Relaxed point defects in LaAlO3 (R-3c)

Each is one defect in a periodic cell, named by the atoms that it adds and removes. Nearby atoms may have rearranged, and its site needn't be the most stable one. Unless it was free, the lattice is the bulk crystal's, which may come from another functional.

One O vacancy (Al16La16O47), relaxed in PBEsol:
79
Lattice="-5.3532 3.0907 8.6992 -5.3532 -3.0907 -8.6992 0 0 26.0976" pbc="T T T"
Al -2.688 -1.546 -4.351
O -6.652 -2.156 -3.198
La -8.028 -1.539 -1.089
O -5.144 -1.549 -1.072
La -5.362 -3.079 1.094
O -6.66 -0.883 1.065
O -9.332 -0.623 1.147
O -3.975 -0.616 1.144
Al -2.677 -1.542 2.178
O -4.057 -2.159 3.323
La -10.682 0 3.262
La -5.368 0 3.262
O -2.445 0 3.262
Al -2.677 1.542 4.347
Al -5.349 -3.088 4.356
La -8.034 -1.541 5.434
La -2.686 -1.544 5.434
O -9.332 0.623 5.378
O -3.975 0.616 5.38
O -5.558 -1.56 5.457
O -6.66 0.883 5.459
Al -5.351 -0.009 6.525
Al -0.008 -0.002 6.528
O -4.057 -0.92 7.566
La -8.028 1.539 7.613
O -5.144 1.549 7.597
O -6.734 -0.612 7.676
O -1.385 -0.616 7.669
Al -2.674 -1.543 8.701
O -6.652 2.156 9.722
O -8.258 0.001 9.789
La -5.362 0.001 9.788
O -2.882 0.009 9.792
O -6.65 -2.158 9.85
Al -2.688 1.546 10.875
O -6.734 0.608 11.901
O -1.382 0.664 11.924
O -5.141 -1.558 11.97
La -2.673 -1.54 11.968
O -4.055 0.919 12.02
Al -5.359 -0.005 13.054
O -6.648 -0.933 14.081
O -5.577 1.545 14.136
O -9.321 -0.628 14.187
O -3.975 -0.621 14.194
Al -2.679 -1.545 15.224
La -10.697 0 16.311
O -7.813 0 16.311
La -5.346 0 16.311
O -2.451 0 16.311
O -4.06 2.167 16.254
O -4.06 -2.167 16.368
Al -2.679 1.545 17.398
O -9.321 0.628 18.435
O -3.975 0.621 18.428
O -5.577 -1.545 18.486
O -6.648 0.933 18.541
Al -5.359 0.005 19.568
O -4.055 -0.919 20.602
O -1.382 -0.664 20.698
O -6.734 -0.608 20.721
La -2.673 1.54 20.654
O -5.141 1.558 20.652
O -8.258 -0.001 22.833
La -5.362 -0.001 22.834
O -2.882 -0.009 22.83
O -6.65 2.158 22.772
Al -2.674 1.543 23.921
O -6.734 0.612 24.946
O -1.385 0.616 24.953
O -4.057 0.92 25.056
Al -5.351 0.009 26.097
Al -0.008 0.002 26.094
La -8.034 1.541 27.188
La -2.686 1.544 27.188
O -5.558 1.56 27.165
Al -5.349 3.088 28.266
O -4.057 2.159 29.299
La -5.362 3.079 31.528
